Relaxed structures: Pm-3n W(100) on P-1 Ca2V2O7(101)

2 cells of W(100) on 1 of Ca2V2O7(101), with [01-1] along [010]; the film is strained by +2.3% and −3.9% in the plane and +0.7% along its normal. The learned potential PET-MAD placed the film on the substrate, for up to three pairs of terminations. DFT then relaxed up to 6 Å on each side of the interface, with the rest of the substrate held and the rest of the film rigid, and the same atoms of each slab alone.

The interface (Ca16O56V16W40), relaxed in r2SCAN+rVV10:
128
Lattice="6.9153 0 0 -0.3245 7.2178 0 0 0 50.4" pbc="T T F"
O 3.728 1.116 6.992
Ca 5.85 1.218 7.757
O 1.129 1.813 8.014
V 2.56 0.858 8.164
O 1.918 6.483 8.415
O 5.548 6.729 9.118
O 5.535 2.959 9.188
O 3.378 1.235 9.779
Ca 0.791 3.172 9.998
O 3.06 3.957 10.041
V 4.203 2.744 10.221
V 6.239 6.677 10.634
Ca 2.722 6.163 10.721
O 0.404 5.375 10.774
O 0.493 0.954 11.01
O 4.929 6.436 11.738
O 4.763 2.652 11.805
O 0.947 3.08 12.302
O 2.596 0.37 12.509
O 2.957 4.828 12.819
V 1.275 1.339 12.858
Ca 5.305 4.503 13.09
Ca 4.665 0.888 13.428
O 0.077 0.565 13.697
V 1.782 4.042 13.665
O 0.448 5.014 13.991
O 2.114 2.294 14.215
O 5.176 2.798 14.745
O 4.694 6.179 14.831
O 2.569 4.405 15.493
Ca -0.027 6.465 15.713
O 2.287 7.167 15.766
V 3.383 5.882 15.924
V 5.782 2.761 16.337
O -0.038 1.477 16.495
Ca 2.276 2.178 16.547
O 6.596 4.239 16.768
O 4.471 2.465 17.43
O 3.988 5.846 17.516
O 0.135 6.349 18.046
O 1.801 3.63 18.27
O 2.496 0.86 18.564
V 0.468 4.602 18.596
Ca 4.824 0.537 18.833
Ca 3.86 4.141 19.171
V 1.3 0.076 19.407
O 6.187 3.818 19.439
O -0.033 1.048 19.733
O 1.308 5.546 19.958
O 4.371 6.051 20.488
O 4.213 2.213 20.574
O 2.087 0.44 21.235
Ca 6.407 2.5 21.456
O 1.806 3.201 21.508
V 2.901 1.917 21.666
V 4.976 6.014 22.08
O 6.072 4.729 22.238
Ca 1.47 5.431 22.29
O 6.114 0.273 22.511
O 3.665 5.717 23.172
O 3.507 1.88 23.258
O 6.569 2.384 23.788
O 0.995 6.882 24.013
V -0.014 0.637 24.339
O 1.691 4.113 24.306
Ca 4.018 3.79 24.575
Ca 3.424 0.258 24.861
V 0.488 3.306 25.129
O 5.422 7.066 25.191
O 6.104 4.256 25.601
O 0.869 1.608 25.696
O 3.314 5.523 26.046
O 4.085 2.132 26.21
O 1.355 3.674 27.157
V 2.055 5.268 27.206
O 0.747 6.358 27.249
Ca 5.315 5.534 27.387
V 4.441 1.885 27.867
O 5.446 0.512 28.005
Ca 0.738 1.229 27.961
O 2.944 1.638 28.643
O 5.324 3.219 28.59
O 2.941 5.351 28.617
Ca 2.051 3.529 29.542
O 0.359 2.004 30.178
O 0.302 4.645 30.712
V 5.816 3.291 30.764
O 3.932 3.501 30.782
W 0.65 1.355 31.959
W 3.933 4.956 32.206
W 3.207 2.251 32.304
W 6.488 5.872 32.259
W 5.013 0.395 32.416
W 1.337 4.06 32.465
W 2.12 6.771 33.2
W 5.764 3.118 33.378
W 6.731 0.451 34.724
W 4.088 1.351 34.745
W 1.474 2.228 34.724
W 3.132 4.065 34.738
W 0.489 4.977 34.747
W 4.775 5.839 34.741
W 2.145 6.744 35.904
W 5.766 3.139 35.951
W 5.035 0.425 37.234
W 0.666 1.323 37.233
W 3.216 2.22 37.233
W 1.415 4.034 37.234
W 3.961 4.931 37.233
W 6.512 5.829 37.233
W 5.773 3.127 38.476
W 2.153 6.735 38.476
W 4.127 1.323 39.741
W 0.507 4.932 39.741
W 6.754 0.433 39.779
W 1.497 2.208 39.777
W 3.134 4.042 39.779
W 4.792 5.817 39.777
W 5.774 3.125 41.026
W 2.154 6.734 41.026
W 5.037 0.407 42.201
W 3.225 2.233 42.2
W 1.417 4.016 42.201
W 6.52 5.842 42.2
W 0.673 1.322 42.457
W 3.968 4.931 42.457
W 5.773 3.122 43.415
W 2.153 6.731 43.415

The strained slab of Pm-3n W(100) alone (W40), relaxed in r2SCAN+rVV10:
40
Lattice="6.9153 0 0 -0.3245 7.2178 0 0 0 25.6" pbc="T T F"
W 0.667 1.393 7.237
W 3.962 5.002 7.239
W 5.042 0.469 7.354
W 3.214 2.309 7.351
W 1.42 4.077 7.355
W 6.511 5.919 7.352
W 5.772 3.196 8.177
W 2.15 6.806 8.177
W 6.749 0.514 9.71
W 4.123 1.392 9.715
W 1.499 2.269 9.71
W 3.129 4.123 9.71
W 0.504 5.001 9.716
W 4.794 5.878 9.709
W 5.772 3.196 10.895
W 2.151 6.806 10.895
W 5.034 0.494 12.2
W 0.665 1.392 12.198
W 3.215 2.289 12.198
W 1.414 4.103 12.2
W 3.961 5.001 12.198
W 6.511 5.898 12.198
W 5.772 3.196 13.441
W 2.152 6.805 13.441
W 6.753 0.503 14.745
W 4.126 1.392 14.707
W 1.496 2.277 14.743
W 3.133 4.112 14.745
W 0.506 5.001 14.707
W 4.791 5.886 14.743
W 5.773 3.195 15.992
W 2.153 6.803 15.992
W 5.036 0.476 17.167
W 3.224 2.302 17.166
W 1.416 4.085 17.167
W 6.52 5.911 17.166
W 0.672 1.391 17.423
W 3.968 5 17.423
W 5.772 3.191 18.38
W 2.152 6.8 18.38

The interface (Ca16O56V16W40), relaxed in r2SCAN+rVV10:
128
Lattice="6.9153 0 0 -0.3245 7.2178 0 0 0 50.4" pbc="T T F"
O 3.728 1.116 7.307
Ca 5.85 1.218 8.071
O 1.129 1.813 8.328
V 2.56 0.858 8.479
O 1.918 6.483 8.729
O 5.548 6.729 9.432
O 5.535 2.959 9.502
O 3.378 1.235 10.093
Ca 0.791 3.172 10.312
O 3.06 3.957 10.355
V 4.203 2.744 10.536
V 6.239 6.677 10.948
Ca 2.722 6.163 11.036
O 0.404 5.375 11.088
O 0.493 0.954 11.325
O 4.763 2.652 12.12
O 4.929 6.436 12.052
O 0.947 3.08 12.617
O 2.596 0.37 12.823
O 2.957 4.828 13.133
V 1.275 1.339 13.172
Ca 5.305 4.503 13.405
Ca 4.665 0.888 13.743
O 0.077 0.565 14.011
V 1.782 4.042 13.979
O 0.448 5.014 14.305
O 2.114 2.294 14.53
O 5.176 2.798 15.059
O 4.694 6.179 15.146
O 2.569 4.405 15.807
Ca -0.027 6.465 16.028
O 2.287 7.167 16.08
V 3.383 5.882 16.238
V 5.782 2.761 16.652
O -0.038 1.477 16.81
Ca 2.276 2.178 16.862
O 6.596 4.239 17.082
O 4.471 2.465 17.744
O 3.988 5.846 17.83
O 0.135 6.349 18.36
O 1.801 3.63 18.585
O 2.496 0.86 18.878
V 0.468 4.602 18.911
Ca 4.824 0.537 19.147
Ca 3.86 4.141 19.485
V 1.3 0.076 19.722
O 6.187 3.818 19.754
O -0.033 1.048 20.048
O 1.308 5.546 20.272
O 4.371 6.051 20.802
O 4.213 2.213 20.888
O 2.087 0.44 21.55
Ca 6.407 2.5 21.77
O 1.806 3.201 21.823
V 2.901 1.917 21.981
V 4.976 6.014 22.394
O 6.072 4.729 22.552
Ca 1.47 5.431 22.605
O 6.114 0.273 22.825
O 3.665 5.717 23.486
O 3.507 1.88 23.573
O 6.569 2.384 24.103
O 0.995 6.882 24.327
O 1.691 4.113 24.621
V -0.014 0.637 24.653
Ca 4.018 3.79 24.89
Ca 3.379 0.185 25.208
V 0.467 3.27 25.369
O 5.428 7.12 25.562
O 6.152 4.202 26.025
O 0.909 1.706 26.079
O 3.487 5.428 26.361
O 3.851 1.947 26.718
O 1.16 6.623 27.528
V 2.355 5.409 27.657
Ca 5.617 5.73 27.696
O 1.611 3.901 28.047
V 4.528 1.873 28.273
O 5.787 0.751 28.361
Ca 1.097 1.572 28.416
O 5.299 3.373 28.664
O 3.354 5.768 28.963
O 3.254 1.502 29.486
O 6.443 5.433 29.967
Ca 2.02 4.644 30.372
V 5.827 3.775 30.503
O 0.466 2.918 30.748
O 3.989 3.525 30.979
W 3.358 1.602 31.52
W 6.108 6.083 31.802
W 1.291 0.524 32.868
W 0.232 3.2 32.867
W 4.444 4.118 32.854
W 5.541 1.352 33.122
W 3.581 6.765 33.07
W 1.758 5.113 33.332
W 2.847 2.348 34.1
W 6.128 5.905 34.318
W 0.306 1.41 35.501
W 5.389 3.219 35.484
W 1.783 6.852 35.527
W 4.661 0.515 35.554
W 1.021 4.081 35.592
W 3.592 5.016 35.558
W 2.863 2.315 36.771
W 6.152 5.921 36.826
W 1.208 0.519 38.056
W 5.496 1.412 38.056
W 0.21 3.232 38.053
W 4.503 4.128 38.056
W 1.876 5.021 38.056
W 3.505 6.841 38.053
W 2.855 2.322 39.361
W 6.151 5.931 39.361
W 4.668 0.518 40.54
W 1.048 4.127 40.54
W 0.309 1.409 40.551
W 5.407 3.234 40.55
W 3.605 5.018 40.551
W 1.787 6.843 40.55
W 2.857 2.32 42.013
W 6.152 5.929 42.013
W 5.511 1.411 42.885
W 0.207 3.235 42.891
W 1.891 5.02 42.885
W 3.502 6.844 42.891
W 1.213 0.521 43.045
W 4.509 4.13 43.045

The strained slab of Pm-3n W(100) alone (W40), relaxed in r2SCAN+rVV10:
40
Lattice="6.9153 0 0 -0.3245 7.2178 0 0 0 25.6" pbc="T T F"
W 2.902 2.287 7.205
W 6.197 5.896 7.205
W 1.255 0.483 8.275
W 4.55 4.092 8.275
W 5.544 1.382 8.386
W 0.261 3.192 8.384
W 1.925 4.991 8.386
W 3.557 6.801 8.384
W 2.903 2.287 9.619
W 6.198 5.896 9.619
W 0.353 1.38 10.838
W 5.454 3.193 10.838
W 3.648 4.989 10.838
W 1.834 6.802 10.838
W 4.713 0.482 10.898
W 1.093 4.091 10.898
W 2.903 2.287 12.169
W 6.199 5.896 12.169
W 1.257 0.483 13.392
W 5.545 1.375 13.392
W 0.259 3.196 13.39
W 4.552 4.092 13.392
W 1.925 4.984 13.392
W 3.554 6.805 13.39
W 2.904 2.286 14.698
W 6.199 5.895 14.698
W 4.716 0.482 15.877
W 0.358 1.373 15.887
W 5.455 3.198 15.887
W 1.097 4.091 15.877
W 3.654 4.982 15.887
W 1.836 6.806 15.887
W 2.905 2.284 17.35
W 6.201 5.893 17.35
W 5.56 1.375 18.221
W 0.256 3.199 18.227
W 1.94 4.984 18.221
W 3.551 6.807 18.227
W 1.262 0.485 18.382
W 4.558 4.094 18.382
